Relaxed structures: P-3m1 TiSe2(0001) on Cmcm VB(010)

5 cells of TiSe2(0001) on 6 of VB(010), with [1-100] along [100]; the film is strained by +0.0% and −1.3% in the plane and +1.1% along its normal. The learned potential PET-MAD placed the film on the substrate, for up to three pairs of terminations. DFT then relaxed up to 6 Å on each side of the interface, with the rest of the substrate held and the rest of the film rigid, and the same atoms of each slab alone.

The interface (36 B, 20 Se, 10 Ti and 36 V atoms), relaxed in r2SCAN+rVV10:
102
Lattice="0 6.0616 0 -8.8656 -3.0308 0 0 0 34.56" pbc="T T F"
V -6.65 0 6.503
V -3.695 0 6.503
V -0.74 0 6.503
V -6.65 3.031 6.503
V -3.695 3.031 6.503
V -0.74 3.031 6.503
B -8.127 -1.519 7.07
B -5.172 -1.519 7.07
B -8.127 1.512 7.07
B -5.172 1.512 7.07
B -2.217 1.512 7.07
B -2.217 4.543 7.07
B -6.65 -1.515 8.076
B -6.65 1.516 8.076
B -3.695 1.516 8.076
B -0.74 1.516 8.076
B -3.695 4.546 8.076
B -0.74 4.546 8.076
V -8.126 0 8.758
V -5.171 0 8.758
V -2.216 0 8.758
V -8.126 3.031 8.758
V -5.171 3.031 8.758
V -2.216 3.031 8.758
V -6.649 -1.515 10.396
V -6.649 1.516 10.396
V -3.694 1.516 10.396
V -0.739 1.516 10.396
V -3.694 4.547 10.396
V -0.739 4.547 10.396
B -8.127 0 11.062
B -5.172 0 11.062
B -2.216 0 11.062
B -8.127 3.031 11.062
B -5.172 3.031 11.062
B -2.216 3.031 11.062
B -6.649 0 12.068
B -3.694 0 12.068
B -0.739 0 12.068
B -6.649 3.031 12.068
B -3.694 3.031 12.068
B -0.739 3.031 12.068
V -8.127 -1.515 12.744
V -5.172 -1.515 12.744
V -8.126 1.518 12.743
V -5.171 1.518 12.744
V -2.217 1.518 12.744
V -2.216 4.546 12.743
V -6.644 -0.003 14.386
V -3.699 -0.003 14.385
V -0.744 0.005 14.394
V -6.65 3.039 14.402
V -3.692 3.039 14.401
V -0.733 3.036 14.392
B -8.127 -1.515 15.088
B -5.171 -1.528 15.102
B -8.123 1.529 15.077
B -5.172 1.534 15.081
B -2.22 1.528 15.079
B -2.215 4.547 15.084
B -6.645 1.511 16.042
B -3.699 1.514 16.041
B -0.745 1.521 16.043
B -0.732 4.55 16.04
B -6.65 -1.508 16.052
B -3.691 4.553 16.05
V -8.123 0.01 16.705
V -5.168 0.009 16.693
V -2.224 0.008 16.708
V -8.113 3.038 16.764
V -5.174 3.028 16.837
V -2.225 3.041 16.756
Se -8.713 -0.151 19.045
Se -1.566 -0.158 19.037
Se -6.887 2.846 18.976
Se -3.394 2.85 18.981
Se -5.14 -0.123 19.075
Ti -8.65 -2.169 20.603
Ti -5.144 3.886 20.581
Ti -1.63 3.893 20.616
Ti -6.941 0.852 20.665
Ti -3.334 0.851 20.656
Se -6.894 -1.167 22.124
Se -8.71 1.874 22.113
Se -5.136 1.873 22.105
Se -1.567 1.871 22.111
Se -3.39 4.896 22.123
Se -8.678 -0.158 25.117
Se -5.132 -0.158 25.117
Se -1.586 -0.158 25.117
Se -6.905 2.873 25.117
Se -3.359 2.873 25.117
Ti -8.683 -2.197 26.646
Ti -6.91 0.834 26.646
Ti -3.364 0.834 26.646
Ti -5.137 3.865 26.646
Ti -1.591 3.865 26.646
Se -6.904 -1.182 28.174
Se -8.678 1.849 28.174
Se -5.131 1.849 28.174
Se -1.585 1.849 28.174
Se -3.358 4.879 28.174

The strained slab of P-3m1 TiSe2(0001) alone (20 Se and 10 Ti atoms), relaxed in r2SCAN+rVV10:
30
Lattice="0 6.0616 0 -8.8656 -3.0308 0 0 0 22.4" pbc="T T F"
Se -8.686 -0.099 6.63
Se -5.139 -0.099 6.629
Se -1.593 -0.099 6.629
Se -6.913 2.932 6.63
Se -3.366 2.932 6.63
Ti -8.697 -2.117 8.161
Ti -6.923 0.914 8.16
Ti -3.378 0.915 8.159
Ti -5.15 3.945 8.161
Ti -1.603 3.945 8.16
Se -6.917 -1.118 9.682
Se -3.371 -1.119 9.682
Se -8.69 1.912 9.682
Se -5.144 1.912 9.682
Se -1.597 1.912 9.682
Se -8.682 -0.114 12.667
Se -5.136 -0.114 12.667
Se -1.59 -0.114 12.667
Se -6.909 2.917 12.667
Se -3.363 2.917 12.667
Ti -8.688 -2.153 14.196
Ti -6.914 0.878 14.196
Ti -3.368 0.878 14.196
Ti -5.141 3.909 14.196
Ti -1.595 3.909 14.196
Se -6.909 -1.138 15.724
Se -3.362 -1.138 15.724
Se -8.682 1.893 15.724
Se -5.135 1.893 15.724
Se -1.589 1.893 15.724
